Relaxed point defects in SrAu2SiSe4 (I222)

Each is one defect in a periodic cell, named by the atoms that it adds and removes. Nearby atoms may have rearranged, and its site needn't be the most stable one. Unless it was free, the lattice is the bulk crystal's, which may come from another functional.

One Se vacancy (Au12Se23Si6Sr6, charge +2), loosely relaxed in r2SCAN:
47
Lattice="9.8686 3.8718 -4.2192 9.8686 -3.8718 4.2192 3.2895 -11.6154 -4.2192" pbc="T T T"
Se 10.944 -6.507 -5.71
Se 15.167 -9.081 -5.542
Se 8.104 -9.074 -5.4
Au 6.491 -6.103 -4.638
Au 13.024 -6.322 -4.403
Si 9.582 -7.761 -4.254
Au 13.065 -9.118 -4.21
Au 5.723 -8.778 -4.183
Si 16.433 -7.663 -4.235
Au 13.179 -1.468 -4.174
Si 9.905 0.009 -4.207
Sr 16.509 -11.62 -4.085
Sr 3.727 -11.617 -3.99
Sr 16.715 -3.83 -4.019
Au 19.884 -9.225 -3.939
Sr 10.031 -3.872 -3.908
Se 8.346 -6.339 -2.953
Se 15.059 -6.312 -2.991
Se 10.979 -9.013 -2.914
Se 8.594 1.361 -2.868
Se 17.733 -8.885 -2.74
Se 11.214 -1.199 -2.742
Se 14.273 -10.2 -1.795
Se 7.92 -10.291 -1.379
Se 11.938 -5.366 -1.366
Se 18.612 -5.313 -1.36
Se 7.845 -2.548 -1.386
Se 14.415 -2.535 -1.412
Se 11.974 -13.246 -1.251
Se 5.343 -5.289 -1.317
Si 13.432 -11.777 -0.227
Sr 6.423 0.019 -0.209
Au 10.06 -10.369 -0.1
Au 16.538 -5.372 -0.056
Au 9.891 -5.369 -0.014
Si 6.596 -3.882 0.026
Si 13.187 -3.922 -0.049
Au 9.858 -2.487 0.022
Au 3.329 -2.424 0.003
Au 16.447 -2.445 -0.041
Sr 13.327 -7.828 0.185
Se 12.137 -10.532 1.264
Se 14.539 -5.175 1.347
Se 7.948 -5.093 1.448
Se 11.896 -2.649 1.369
Se 5.342 -2.52 1.404
Se 11.177 -6.422 2.825

One Au vacancy (Au11Se24Si6Sr6, charge -1), loosely relaxed in r2SCAN:
47
Lattice="9.8686 3.8718 -4.2192 9.8686 -3.8718 4.2192 3.2895 -11.6154 -4.2192" pbc="T T T"
Sr 13.093 -7.736 -7.693
Se 11.008 -6.285 -5.515
Se 15.331 -9.329 -5.429
Se 8.563 -9.205 -5.358
Au 13.207 -6.234 -4.41
Au 13.121 -1.359 -4.37
Au 6.557 -6.464 -4.334
Au 13.218 -9.197 -4.21
Si 9.814 -7.776 -4.202
Si 16.504 -7.741 -4.24
Sr 10.069 -11.606 -4.054
Au 19.747 -9.246 -4.138
Si 9.851 0.053 -4.125
Sr 9.835 -3.779 -3.86
Sr 16.725 -11.686 -3.553
Se 15.208 -6.314 -2.986
Se 4.682 -8.988 -2.835
Se 11.243 -8.942 -2.802
Se 8.489 -6.467 -2.835
Se 11.257 -1.19 -2.801
Se 17.82 -8.825 -2.701
Se 8.438 1.168 -2.67
Se 5.209 -5.058 -1.607
Se 14.437 -10.512 -1.52
Se 7.804 -10.362 -1.545
Se 11.855 -5.139 -1.448
Se 7.882 -2.497 -1.425
Se 18.574 -5.221 -1.319
Se 14.353 -2.389 -1.326
Se 11.926 -13.216 -1.242
Sr 6.474 -7.701 -0.498
Sr 13.371 -7.738 -0.458
Au 9.862 -10.176 -0.222
Au 9.819 -5.379 -0.107
Au 16.449 -5.369 -0.107
Si 6.537 -3.876 -0.146
Si 13.179 -11.72 0.016
Si 13.136 -3.845 -0.024
Au 9.871 -2.439 0.018
Au 3.237 -2.287 -0.045
Au 16.363 -2.428 0.075
Se 11.905 -10.16 1.132
Se 7.736 -5.309 1.181
Se 14.406 -5.287 1.234
Se 5.309 -2.531 1.251
Se 11.854 -2.664 1.455
Se 10.931 -6.12 3.032

One interstitial Se atom (Au12Se25Si6Sr6, charge -2), relaxed in r2SCAN:
49
Lattice="9.8686 3.8718 -4.2192 9.8686 -3.8718 4.2192 3.2895 -11.6154 -4.2192" pbc="T T T"
Sr 12.624 -7.731 -8.125
Se 15.138 -8.951 -5.778
Se 10.911 -6.179 -5.404
Se 8.725 -9.288 -5.342
Au 19.738 -9.114 -4.478
Au 13.189 -9.085 -4.325
Si 16.379 -7.653 -4.327
Au 13.298 -1.591 -4.32
Au 6.555 -9.256 -4.217
Au 6.663 -6.266 -4.227
Au 13.05 -6.078 -4.224
Si 9.879 -7.771 -4.08
Si 9.871 -0.201 -4.115
Sr 16.757 -3.869 -3.822
Sr 10.037 -11.549 -3.682
Sr 9.811 -3.969 -3.435
Se 17.68 -8.919 -3.002
Se 4.501 -9.017 -2.933
Se 15.118 -6.335 -2.948
Se 11.401 -1.342 -2.82
Se 11.363 -8.885 -2.722
Se 8.569 0.919 -2.659
Se 8.497 -6.633 -2.644
Se 14.518 -2.863 -1.588
Se 12.022 -12.773 -1.527
Se 7.771 -10.114 -1.436
Se 14.473 -10.008 -1.32
Se 5.525 -5.353 -1.327
Se 11.908 -5.436 -1.301
Se 7.796 -2.398 -1.271
Se 18.623 -5.642 -1.194
Sr 13.438 0.05 -0.41
Au 3.185 -2.476 -0.325
Si 13.211 -11.476 -0.076
Au 9.825 -10.142 -0.075
Si 13.225 -3.974 -0.101
Au 16.537 -2.74 -0.068
Au 9.952 -2.409 -0.089
Au 16.471 -5.587 0.004
Au 9.817 -5.381 -0.037
Si 6.585 -3.841 0.045
Se 16.307 -0.104 0.073
Sr 13.153 -7.751 0.411
Se 5.099 -2.523 1.207
Se 12.059 -2.474 1.161
Se 11.824 -10.342 1.365
Se 14.494 -5.163 1.409
Se 7.95 -4.993 1.484
Se 10.83 -6.424 2.881

One interstitial Sr atom (Au12Se24Si6Sr7, charge +2), relaxed in r2SCAN:
49
Lattice="9.8686 3.8718 -4.2192 9.8686 -3.8718 4.2192 3.2895 -11.6154 -4.2192" pbc="T T T"
Se 15.114 -8.903 -5.863
Se 10.867 -6.307 -5.501
Se 8.721 -9.319 -5.394
Au 13.132 -9.043 -4.428
Si 16.372 -7.644 -4.392
Au 13.075 -6.161 -4.413
Au 19.695 -8.828 -4.307
Au 6.606 -6.322 -4.257
Au 13.224 -1.555 -4.251
Si 9.896 -0.112 -4.333
Sr 15.244 -11.532 -4.218
Au 6.545 -9.228 -4.245
Si 9.858 -7.805 -4.062
Sr 19.322 -11.689 -3.818
Sr 9.986 -11.648 -3.688
Sr 9.81 -3.922 -3.637
Se 17.573 -9.069 -3.051
Se 8.633 1.345 -3.1
Se 15.096 -6.326 -3.019
Se 11.353 -8.95 -2.756
Se 4.606 -8.928 -2.795
Se 11.228 -1.287 -2.846
Se 8.48 -6.582 -2.698
Se 7.874 -10.187 -1.467
Se 14.403 -10.171 -1.364
Se 5.329 -5.159 -1.445
Se 11.949 -13.001 -1.276
Se 18.508 -5.508 -1.318
Se 11.961 -5.274 -1.329
Se 7.82 -2.407 -1.289
Se 14.287 -2.386 -1.29
Au 16.534 -2.851 -0.351
Sr 6.552 -7.687 -0.141
Au 3.276 -2.523 -0.071
Sr 0.622 -0.027 -0.108
Si 13.165 -11.534 0.03
Au 9.859 -9.92 -0.033
Au 16.472 -5.597 0.045
Au 9.898 -5.397 -0.017
Si 6.568 -3.864 -0.009
Si 13.175 -3.88 0.048
Au 9.851 -2.496 0.09
Sr 13.209 -7.717 0.24
Se 11.838 -10.273 1.393
Se 7.881 -5.174 1.357
Se 14.512 -5.126 1.434
Se 5.244 -2.652 1.425
Se 11.86 -2.648 1.495
Se 11.184 -6.598 2.67

One interstitial Si atom (Au12Se24Si7Sr6, charge +2), relaxed in r2SCAN:
49
Lattice="9.8686 3.8718 -4.2192 9.8686 -3.8718 4.2192 3.2895 -11.6154 -4.2192" pbc="T T T"
Sr 12.896 -7.743 -8.029
Se 15.028 -9.063 -5.777
Se 10.929 -6.408 -5.577
Se 8.713 -9.36 -5.365
Au 13.158 -1.467 -4.469
Au 19.706 -9.28 -4.398
Si 16.317 -7.757 -4.394
Au 13.063 -6.265 -4.352
Au 13.147 -9.21 -4.226
Si 9.825 -0.01 -4.216
Si 9.912 -7.832 -4.092
Sr 10.4 -11.669 -3.951
Au 6.603 -9.291 -4.005
Au 6.47 -6.188 -3.867
Sr 9.914 -3.895 -3.896
Sr 16.719 -3.934 -3.836
Se 17.673 -9.055 -3.05
Se 15.093 -6.476 -2.966
Se 11.276 -1.254 -2.932
Se 8.484 1.161 -2.76
Se 4.53 -8.968 -2.742
Se 8.602 -6.551 -2.694
Se 11.311 -8.925 -2.643
Si 16.374 -11.52 -1.628
Se 14.564 -2.624 -1.621
Se 7.733 -10.285 -1.541
Se 11.966 -5.23 -1.494
Se 7.852 -2.544 -1.523
Se 11.985 -13.011 -1.366
Se 5.462 -5.396 -1.371
Se 18.515 -5.34 -1.347
Se 14.271 -10.027 -1.1
Sr 13.311 0.035 -0.686
Au 9.764 -10.227 -0.161
Si 13.247 -3.839 -0.176
Au 3.279 -2.407 -0.196
Au 9.917 -2.346 -0.217
Au 16.424 -5.438 -0.08
Au 9.979 -5.252 -0.078
Si 6.674 -3.895 -0.089
Au 16.477 -2.479 -0.096
Si 13.036 -11.594 0.109
Sr 12.737 -7.581 0.485
Se 11.981 -2.397 1.103
Se 5.316 -2.527 1.163
Se 14.454 -5.08 1.321
Se 8.02 -5.019 1.383
Se 11.616 -10.425 1.451
Se 10.959 -6.235 2.898

One interstitial Si atom (Au12Se24Si7Sr6, charge +1, atomic moments summing to 0.6 μB), relaxed in r2SCAN:
49
Lattice="9.8686 3.8718 -4.2192 9.8686 -3.8718 4.2192 3.2895 -11.6154 -4.2192" pbc="T T T"
Sr 12.931 -7.711 -7.989
Se 15.088 -9.015 -5.775
Se 10.969 -6.459 -5.583
Se 8.754 -9.444 -5.366
Au 19.743 -9.22 -4.42
Si 16.38 -7.688 -4.396
Au 13.179 -1.477 -4.435
Au 13.075 -6.267 -4.307
Au 13.198 -9.199 -4.233
Si 9.835 -0.002 -4.2
Si 9.903 -7.896 -4.136
Au 6.468 -9.306 -4.035
Sr 9.932 -3.906 -4.008
Sr 10.394 -11.681 -3.917
Au 6.527 -6.234 -3.946
Sr 16.689 -3.904 -3.87
Se 17.716 -9 -3.08
Se 15.124 -6.453 -2.945
Se 11.276 -1.261 -2.92
Se 8.642 -6.546 -2.752
Se 8.493 1.173 -2.753
Se 11.336 -8.947 -2.67
Se 4.435 -8.961 -2.606
Si 16.284 -11.677 -1.672
Se 14.552 -2.597 -1.595
Se 7.75 -10.184 -1.546
Se 11.937 -5.209 -1.542
Se 7.833 -2.547 -1.526
Se 5.464 -5.394 -1.372
Se 12.037 -12.985 -1.347
Se 18.508 -5.306 -1.343
Se 14.272 -10.039 -1.078
Sr 13.307 0.067 -0.6
Si 13.222 -3.848 -0.194
Au 3.287 -2.415 -0.186
Au 9.897 -2.353 -0.221
Au 9.757 -10.16 -0.122
Au 16.415 -5.437 -0.086
Au 9.966 -5.265 -0.097
Si 6.661 -3.901 -0.086
Au 16.471 -2.481 -0.076
Si 13.049 -11.585 0.183
Sr 12.665 -7.605 0.384
Se 11.936 -2.47 1.133
Se 5.314 -2.541 1.188
Se 14.412 -5.133 1.277
Se 8.019 -5.029 1.38
Se 11.607 -10.387 1.486
Se 10.97 -6.238 2.905

One interstitial Au atom (Au13Se24Si6Sr6, charge +1), loosely relaxed in r2SCAN:
49
Lattice="9.8686 3.8718 -4.2192 9.8686 -3.8718 4.2192 3.2895 -11.6154 -4.2192" pbc="T T T"
Se 15.16 -9.166 -5.606
Se 8.695 -9.304 -5.361
Se 10.906 -6.271 -5.38
Au 13.146 -6.327 -4.383
Si 9.919 -0.032 -4.369
Au 19.712 -9.225 -4.272
Si 16.404 -7.777 -4.253
Au 13.152 -1.527 -4.27
Au 6.548 -9.324 -4.183
Au 13.154 -9.245 -4.206
Au 6.567 -6.385 -4.234
Sr 16.403 -11.573 -4.049
Si 9.823 -7.815 -4.009
Sr 9.968 -11.671 -3.679
Sr 9.655 -3.797 -3.726
Au 20.379 -11.675 -3.189
Se 8.717 1.364 -2.967
Se 15.123 -6.41 -2.929
Se 11.181 -1.223 -2.859
Se 4.553 -9.035 -2.801
Se 17.726 -8.998 -2.825
Se 11.273 -8.971 -2.665
Se 8.459 -6.547 -2.681
Se 11.938 -13.068 -1.35
Se 7.81 -10.338 -1.433
Se 14.403 -10.284 -1.387
Se 18.501 -5.317 -1.426
Se 5.289 -5.206 -1.432
Se 11.948 -5.201 -1.421
Se 14.378 -2.402 -1.366
Se 7.739 -2.405 -1.347
Sr 0.463 -0.031 -0.167
Au 9.85 -10.239 -0.081
Sr 6.575 -7.75 -0.115
Au 9.873 -5.325 -0.135
Au 16.458 -5.274 -0.1
Au 3.287 -2.452 -0.144
Au 16.508 -2.441 -0.095
Si 13.138 -11.622 0.001
Si 6.53 -3.868 -0.022
Si 13.165 -3.833 -0.032
Au 9.817 -2.393 -0.036
Sr 13.175 -7.736 0.102
Se 7.879 -5.192 1.281
Se 14.507 -5.082 1.343
Se 11.83 -10.345 1.363
Se 5.193 -2.648 1.397
Se 11.834 -2.563 1.36
Se 11.188 -6.514 2.621

Se in place of one Si atom (Au12Se25Si5Sr6, charge +2), relaxed in r2SCAN:
48
Lattice="9.8686 3.8718 -4.2192 9.8686 -3.8718 4.2192 3.2895 -11.6154 -4.2192" pbc="T T T"
Sr 13.477 -7.82 -7.491
Se 8.619 -8.907 -5.869
Se 11.185 -6.206 -5.587
Se 15.222 -9.281 -5.279
Au 19.672 -9.696 -4.357
Au 6.71 -9.126 -4.364
Si 9.782 -7.574 -4.367
Au 13.227 -1.323 -4.337
Au 13.163 -6.291 -4.156
Si 9.869 0.106 -4.191
Au 13.095 -9.237 -4.055
Si 16.446 -7.754 -4.057
Sr 9.994 -3.795 -3.819
Sr 16.544 -3.901 -3.612
Se 8.298 -6.324 -3.158
Se 10.922 -8.972 -2.928
Se 11.305 -1.092 -2.856
Se 17.969 -8.902 -2.783
Se 8.432 1.252 -2.805
Se 5.016 -8.91 -2.65
Se 15.089 -6.537 -2.661
Se 14.147 -10.458 -1.673
Se 14.355 -2.671 -1.536
Se 7.891 -2.381 -1.473
Se 18.646 -5.252 -1.359
Se 5.507 -5.298 -1.275
Se 7.665 -10.181 -1.245
Se 11.73 -5.414 -1.25
Au 16.331 -10.052 -0.668
Sr 6.448 0.153 -0.405
Au 9.904 -10.427 -0.191
Au 3.17 -2.193 -0.167
Au 16.545 -5.429 -0.099
Si 13.115 -3.972 -0.066
Si 6.495 -3.592 -0.115
Au 16.371 -2.51 -0.126
Au 9.952 -2.282 -0.128
Sr 13.367 -7.878 0.016
Se 13.146 -11.915 0.109
Sr 13.481 -0.09 0.074
Au 9.755 -5.146 0.206
Se 5.182 -2.25 1.189
Se 11.79 -10.403 1.342
Se 14.512 -5.236 1.28
Se 11.939 -2.559 1.285
Se 7.76 -4.666 1.545
Se 8.464 -2.699 2.825
Se 10.898 -6.09 2.913

Se in place of one Si atom (Au12Se25Si5Sr6, charge +1, atomic moments summing to 0.7 μB), relaxed in r2SCAN:
48
Lattice="9.8686 3.8718 -4.2192 9.8686 -3.8718 4.2192 3.2895 -11.6154 -4.2192" pbc="T T T"
Sr 13.276 -7.797 -7.541
Se 8.554 -8.904 -5.825
Se 11.092 -6.196 -5.527
Se 15.268 -9.152 -5.433
Au 19.729 -9.379 -4.27
Au 6.699 -9.211 -4.265
Si 9.759 -7.629 -4.311
Au 13.124 -1.327 -4.345
Au 13.142 -9.174 -4.18
Au 13.126 -6.265 -4.173
Sr 16.636 -11.665 -4.144
Si 16.478 -7.694 -4.116
Si 9.844 0.1 -4.146
Sr 16.439 -3.767 -3.979
Sr 9.859 -3.77 -3.781
Se 10.984 -9.053 -2.981
Se 8.295 -6.386 -3.049
Se 17.881 -8.898 -2.766
Se 15.129 -6.423 -2.759
Se 11.252 -1.118 -2.792
Se 8.399 1.219 -2.729
Se 5.046 -9.167 -2.496
Se 14.309 -10.366 -1.954
Se 14.363 -2.637 -1.513
Se 5.318 -5.201 -1.442
Se 7.847 -2.486 -1.422
Se 11.797 -5.396 -1.329
Se 18.594 -5.214 -1.328
Se 11.968 -13.605 -1.185
Se 7.852 -10.204 -1.247
Au 16.304 -10.148 -0.529
Sr 6.327 0.046 -0.395
Sr 13.448 -7.892 -0.206
Au 16.503 -5.407 -0.057
Si 13.113 -3.96 -0.079
Si 6.536 -3.812 -0.065
Au 16.363 -2.494 -0.083
Au 9.897 -2.419 -0.074
Se 13.319 -11.897 0.019
Au 9.97 -10.32 0.016
Au 9.776 -5.356 0.049
Au 3.208 -2.257 -0.035
Se 14.449 -5.275 1.284
Se 11.92 -2.592 1.294
Se 5.267 -2.434 1.277
Se 11.995 -10.357 1.355
Se 7.807 -4.986 1.434
Se 10.925 -6.09 3.004

Se in place of one Au atom (Au11Se25Si6Sr6, charge +1), relaxed in r2SCAN:
48
Lattice="9.8686 3.8718 -4.2192 9.8686 -3.8718 4.2192 3.2895 -11.6154 -4.2192" pbc="T T T"
Sr 13.38 -7.841 -7.956
Se 8.632 -8.915 -5.926
Se 11.197 -6.42 -5.763
Se 15.249 -9.154 -5.521
Se 6.43 -9.41 -4.66
Sr 9.789 -3.866 -4.531
Si 9.898 -7.714 -4.367
Au 13.239 -6.218 -4.425
Au 13.156 -9.194 -4.263
Au 6.548 -6.208 -4.321
Si 9.889 -0.053 -4.268
Sr 9.301 -11.548 -4.235
Au 19.785 -9.292 -4.25
Si 16.493 -7.683 -4.233
Au 13.217 -1.514 -4.243
Sr 16.512 -3.783 -4.091
Sr 16.101 -11.609 -3.626
Se 11.06 -9.116 -3.006
Se 8.602 -6.395 -3.016
Se 17.786 -8.99 -2.854
Se 15.17 -6.383 -2.896
Se 11.141 -1.446 -2.947
Se 8.628 1.185 -2.804
Se 4.84 -8.946 -2.676
Se 18.46 -5.112 -1.531
Se 7.864 -10.192 -1.381
Se 11.992 -5.343 -1.442
Se 5.383 -5.165 -1.358
Se 7.732 -2.297 -1.323
Se 12.104 -13.189 -1.158
Se 14.244 -10.149 -1.24
Se 14.342 -2.305 -1.22
Au 9.921 -5.31 -0.105
Au 16.486 -5.282 -0.12
Si 13.2 -3.933 -0.078
Au 9.825 -2.396 -0.054
Au 9.926 -10.261 -0.044
Si 6.606 -3.774 0.028
Au 3.296 -2.446 0.031
Au 16.442 -2.378 0.106
Si 13.197 -11.668 0.152
Sr 13.068 -7.731 0.479
Se 7.951 -5.088 1.354
Se 14.549 -5.127 1.36
Se 11.729 -2.937 1.371
Se 11.823 -10.422 1.503
Se 5.274 -2.592 1.476
Se 11.133 -6.362 2.867

Se in place of one Au atom (Au11Se25Si6Sr6, charge +3), loosely relaxed in r2SCAN:
48
Lattice="9.8686 3.8718 -4.2192 9.8686 -3.8718 4.2192 3.2895 -11.6154 -4.2192" pbc="T T T"
Sr 12.957 -7.813 -8.221
Se 8.763 -9.263 -5.767
Se 15.118 -8.97 -5.798
Se 11.036 -6.384 -5.822
Se 6.375 -8.817 -5.177
Au 13.248 -6.116 -4.749
Si 16.436 -7.658 -4.436
Au 19.566 -9.277 -4.263
Au 13.205 -9 -4.279
Si 9.956 -7.773 -4.339
Sr 15.931 -11.531 -4.188
Au 6.42 -6.412 -4.212
Sr 9.918 -3.872 -4.167
Au 13.269 -1.529 -4.248
Si 9.912 -0.104 -4.16
Sr 10.046 -11.683 -3.851
Se 15.195 -6.152 -3.22
Se 8.533 -6.542 -3.008
Se 4.608 -9.016 -2.882
Se 17.515 -9.025 -2.941
Se 11.253 -8.861 -2.831
Se 11.284 -1.385 -2.816
Se 8.657 1.12 -2.661
Se 7.929 -10.333 -1.635
Se 5.418 -5.254 -1.419
Se 18.491 -5.232 -1.378
Se 7.908 -2.497 -1.362
Se 11.827 -12.992 -1.274
Se 12.049 -5.282 -1.329
Se 14.103 -10.042 -1.186
Se 14.387 -2.337 -1.098
Sr 7.015 -7.709 -0.205
Au 9.8 -10.244 -0.052
Au 9.99 -5.316 -0.007
Au 16.471 -5.295 -0.034
Si 6.65 -3.886 -0.009
Au 3.317 -2.49 -0.015
Si 12.974 -11.579 0.131
Si 13.267 -3.935 0.077
Au 9.882 -2.409 0.1
Au 16.448 -2.459 0.291
Sr 12.912 -7.709 0.658
Se 7.958 -5.184 1.379
Se 5.312 -2.667 1.393
Se 14.573 -5.16 1.493
Se 11.634 -10.43 1.584
Se 11.733 -2.964 1.599
Se 11.069 -6.376 2.954

Au in place of one Se atom (Au13Se23Si6Sr6, charge +1), loosely relaxed in r2SCAN:
48
Lattice="9.8686 3.8718 -4.2192 9.8686 -3.8718 4.2192 3.2895 -11.6154 -4.2192" pbc="T T T"
Au 13.928 -5.39 -6.64
Se 15.159 -9.031 -5.708
Se 10.838 -6.313 -5.55
Se 8.238 -9.117 -5.326
Si 16.459 -7.697 -4.357
Au 19.758 -9.243 -4.258
Au 13.128 -9.126 -4.33
Au 12.991 -6.232 -4.321
Au 6.485 -6.135 -4.27
Si 9.915 -0.022 -4.297
Sr 16.38 -11.569 -4.204
Au 5.906 -8.904 -4.241
Au 13.198 -1.562 -4.163
Si 9.661 -7.741 -4.139
Sr 9.784 -11.581 -3.963
Sr 9.845 -3.849 -3.752
Se 15.13 -6.295 -3.079
Se 8.682 1.422 -3.01
Se 11.17 -8.951 -2.875
Se 17.707 -8.986 -2.923
Se 11.201 -1.205 -2.796
Se 8.4 -6.424 -2.729
Se 7.956 -10.266 -1.461
Se 14.391 -10.231 -1.52
Se 11.935 -13.041 -1.4
Se 18.591 -5.386 -1.378
Se 12.031 -5.345 -1.389
Se 14.422 -2.472 -1.378
Se 7.791 -2.437 -1.314
Se 5.402 -5.346 -1.241
Si 13.319 -11.741 -0.09
Au 9.941 -5.361 -0.099
Au 16.532 -5.37 -0.07
Au 3.352 -2.498 -0.098
Au 16.49 -2.394 -0.085
Au 9.999 -10.22 -0.048
Si 13.253 -3.903 -0.037
Au 9.898 -2.427 -0.045
Si 6.609 -3.869 0.06
Sr 7.016 -7.736 0.154
Sr 13.333 -7.795 0.274
Se 12.036 -10.402 1.338
Se 8.023 -5.098 1.415
Se 14.581 -5.126 1.375
Se 5.269 -2.604 1.435
Se 11.902 -2.634 1.353
Se 11.254 -6.594 2.665
Sr 10.122 -3.975 3.811

Au in place of one Se atom (Au13Se23Si6Sr6, charge -1), relaxed in r2SCAN:
48
Lattice="9.8686 3.8718 -4.2192 9.8686 -3.8718 4.2192 3.2895 -11.6154 -4.2192" pbc="T T T"
Se 11.154 -6.442 -5.683
Se 8.903 -9.288 -5.547
Se 15.393 -9.463 -5.302
Au 13.338 -6.244 -4.631
Sr 9.952 -3.789 -4.422
Si 9.883 0.058 -4.35
Au 6.835 -9.878 -4.158
Si 9.997 -7.801 -4.223
Si 16.463 -7.777 -4.177
Au 13.153 -1.557 -4.249
Au 13.295 -9.283 -4.081
Au 19.609 -9.189 -4.054
Au 6.446 -6.81 -4.104
Sr 9.896 -11.664 -3.708
Sr 16.53 -11.617 -3.19
Se 15.201 -6.231 -3.069
Au 4.604 -9.244 -3.018
Se 8.688 1.471 -3.028
Se 8.592 -6.504 -2.948
Se 11.097 -1.282 -2.943
Se 11.313 -8.934 -2.721
Se 17.729 -8.811 -2.537
Se 11.936 -5.046 -1.576
Se 7.815 -10.433 -1.505
Se 18.37 -5.116 -1.438
Se 7.66 -2.401 -1.402
Se 11.678 -12.895 -1.302
Se 5.378 -5.355 -1.306
Se 14.26 -2.128 -1.186
Se 14.25 -10.317 -1.147
Au 9.909 -5.268 -0.212
Sr 7.137 -7.741 -0.106
Au 16.341 -5.181 -0.097
Si 13.082 -3.727 -0.055
Au 3.314 -2.481 -0.056
Au 9.731 -2.313 -0.099
Au 16.443 -2.247 -0.069
Au 9.722 -10.017 -0.04
Sr 12.876 -7.657 0.006
Si 6.565 -3.877 -0.002
Si 12.931 -11.662 0.269
Se 8.005 -5.118 1.327
Se 14.34 -5.097 1.28
Se 5.244 -2.7 1.436
Se 11.65 -2.616 1.391
Se 11.645 -10.143 1.46
Se 11.222 -6.434 2.684
Sr 9.963 -3.842 3.876

Au in place of one Sr atom (Au13Se24Si6Sr5, charge -1), relaxed in r2SCAN:
48
Lattice="9.8686 3.8718 -4.2192 9.8686 -3.8718 4.2192 3.2895 -11.6154 -4.2192" pbc="T T T"
Au 13.191 -7.776 -7.552
Se 8.774 -9.191 -5.511
Se 15.357 -9.348 -5.384
Se 10.947 -6.144 -5.384
Si 9.993 0.215 -4.493
Au 6.612 -9.471 -4.391
Au 13.155 -6.289 -4.313
Au 13.101 -1.451 -4.314
Au 19.663 -9.292 -4.178
Au 13.194 -9.23 -4.226
Au 6.443 -6.535 -4.23
Si 16.466 -7.805 -4.119
Si 9.841 -7.681 -4.11
Sr 16.524 -3.863 -3.985
Sr 9.636 -3.724 -3.813
Sr 16.727 -11.652 -3.74
Sr 9.803 -11.621 -3.698
Se 4.482 -9.47 -3.159
Se 8.707 1.684 -3.198
Se 11.112 -1.066 -2.943
Se 11.236 -8.94 -2.782
Se 15.109 -6.469 -2.844
Se 8.387 -6.557 -2.728
Se 17.818 -8.9 -2.612
Se 11.696 -13.132 -1.503
Se 14.345 -10.44 -1.454
Se 11.979 -5.227 -1.475
Se 18.565 -5.122 -1.508
Se 14.369 -2.395 -1.486
Se 5.305 -5.309 -1.41
Se 7.715 -2.375 -1.406
Se 7.785 -10.275 -1.322
Au 16.483 -2.195 -0.264
Si 13.032 -11.853 -0.189
Au 9.905 -5.321 -0.189
Au 3.356 -2.369 -0.192
Au 9.84 -2.386 -0.155
Au 9.895 -10.228 -0.052
Au 16.553 -5.149 -0.146
Si 6.55 -3.878 -0.076
Si 13.174 -3.809 -0.106
Sr 13.131 -7.8 0.135
Se 14.546 -5.073 1.239
Se 11.921 -10.503 1.316
Se 7.942 -5.099 1.251
Se 11.83 -2.582 1.266
Se 5.216 -2.685 1.36
Se 11.289 -6.329 2.531

One Se vacancy (Au12Se23Si6Sr6, charge +2), loosely relaxed in r2SCAN+rVV10:
47
Lattice="0 7.6994 8.1856 -9.8646 3.8497 4.0928 3.2882 -11.549 4.0928" pbc="T T T"
Se -1.968 1.342 2.641
Si -3.245 0.009 4.037
Au 0.029 1.427 4.038
Au -6.577 1.474 4.012
Au 0.031 -1.488 4.055
Sr -3.337 -3.82 4.225
Au 0.312 -6.441 4.255
Sr -9.633 3.923 4.386
Se -4.573 1.272 5.424
Se -1.968 -1.273 5.467
Se 2.354 -6.88 5.565
Se -5.316 -2.204 6.711
Se -7.773 2.425 6.808
Se -1.272 2.547 6.755
Se -5.456 5.226 6.751
Se 1.166 -2.545 6.89
Se -1.627 -5.15 6.961
Si -6.15 -3.988 7.969
Au -3.353 5.354 8.042
Sr -0.163 -7.743 8.084
Au -4.051 -5.005 8.092
Si -0.023 3.904 8.13
Si -0.159 -3.925 8.203
Au -3.28 2.451 8.17
Si -6.57 3.827 8.195
Au -3.362 -2.243 8.273
Sr -0.121 0.036 8.292
Sr -6.784 -0.073 8.502
Sr -6.556 7.664 8.456
Se 1.243 -5.289 9.408
Se 1.272 2.621 9.536
Se -1.358 5.204 9.485
Se -5.277 2.536 9.603
Se -7.906 5.064 9.614
Se -1.352 -2.628 9.685
Se 2.204 -1.361 10.744
Se -4.431 -1.287 10.847
Se -4.516 6.363 10.841
Se -8.637 9.131 10.847
Se -1.783 1.451 11.084
Au -6.615 -1.409 12.025
Au 0.116 -1.503 12.059
Au -6.575 6.315 12.216
Si -3.124 0.005 12.27
Au -6.697 1.314 12.481
Se -1.841 -1.342 13.606
Se -4.535 1.162 13.689

One Sr vacancy (Au12Se24Si6Sr5, charge -2), relaxed in r2SCAN+rVV10:
47
Lattice="0 7.6994 8.1856 -9.8646 3.8497 4.0928 3.2882 -11.549 4.0928" pbc="T T T"
Se -2.15 1.598 2.844
Au -0.061 -1.436 3.904
Au 0.016 -6.215 4.016
Au -6.621 1.474 4.021
Au 0.016 1.478 3.998
Si -3.305 0.079 4.094
Sr -3.439 3.884 4.565
Se -2.017 -1.301 5.385
Se 1.953 -6.422 5.495
Se -4.719 1.188 5.546
Se -1.253 -5.323 6.833
Se 1.199 -2.564 6.764
Se -5.359 -2.483 6.825
Se -1.151 2.353 6.846
Se -7.741 2.387 6.861
Se -5.41 5.268 6.921
Au -3.275 -2.355 8.098
Au -3.29 2.355 8.055
Au -3.275 5.282 8.133
Au -3.303 -5.286 8.189
Si -6.58 -3.868 8.212
Si -0.011 -3.932 8.17
Si -6.585 3.782 8.237
Si 0.049 3.823 8.164
Sr -6.508 -0.048 8.402
Sr -6.901 7.715 8.364
Sr 0.242 -0.08 8.46
Se -1.301 -2.602 9.526
Se -1.269 5.096 9.524
Se -5.261 -5.056 9.643
Se 1.328 -5.088 9.61
Se -5.198 2.567 9.601
Se -7.953 4.99 9.623
Se -4.55 -1.302 10.835
Se -1.943 1.273 10.751
Se -4.486 6.478 10.779
Se 2.092 -1.401 10.93
Se -8.653 9.054 10.857
Sr -3.117 3.904 11.945
Au -6.531 6.243 12.119
Au -6.56 -1.411 12.248
Au 0.006 -1.448 12.215
Si -3.279 0.064 12.183
Au -6.624 1.501 12.197
Se -4.519 1.485 13.466
Se -2.049 -1.29 13.563
Se -8.457 6.436 13.648
